Relaxed crystal structures

DyPd8P2 (C2/m), relaxed in r2SCAN:
{"group": "C2/m", "cell": {"a": 11.792, "b": 4.038, "c": 9.208, "beta": 127.23}, "sites": [["Dy", "2a", 0, 0, 0], ["Pd", "4i", 0.0259, 0, 0.3689], ["Pd", "4i", 0.2692, 0, 0.9074], ["Pd", "4i", 0.3199, 0, 0.6496], ["Pd", "4i", 0.3403, 0, 0.3554], ["P", "4i", 0.4415, 0, 0.208]]}

YPt8As2 (C2/m), relaxed in r2SCAN:
{"group": "C2/m", "cell": {"a": 12.902, "b": 4.075, "c": 9.163, "beta": 128.63}, "sites": [["Y", "2a", 0, 0, 0], ["Pt", "4i", 0.0576, 0, 0.4096], ["Pt", "4i", 0.2698, 0, 0.9087], ["Pt", "4i", 0.3422, 0, 0.68], ["Pt", "4i", 0.2998, 0, 0.3349], ["As", "4i", 0.4351, 0, 0.2348]]}

LiPt8P2 (C2/m), relaxed in r2SCAN:
{"group": "C2/m", "cell": {"a": 11.688, "b": 3.977, "c": 9.125, "beta": 125.18}, "sites": [["Li", "2a", 0, 0, 0], ["Pt", "4i", 0.021, 0, 0.3636], ["Pt", "4i", 0.2723, 0, 0.9124], ["Pt", "4i", 0.3188, 0, 0.65], ["Pt", "4i", 0.3377, 0, 0.3478], ["P", "4i", 0.446, 0, 0.1983]]}

LaPt8As2 (C2/m), relaxed in r2SCAN:
{"group": "C2/m", "cell": {"a": 12.667, "b": 4.138, "c": 9.302, "beta": 128.61}, "sites": [["La", "2a", 0, 0, 0], ["Pt", "4i", 0.0501, 0, 0.3991], ["Pt", "4i", 0.2571, 0, 0.8975], ["Pt", "4i", 0.3311, 0, 0.6655], ["Pt", "4i", 0.3115, 0, 0.3438], ["As", "4i", 0.4333, 0, 0.2212]]}
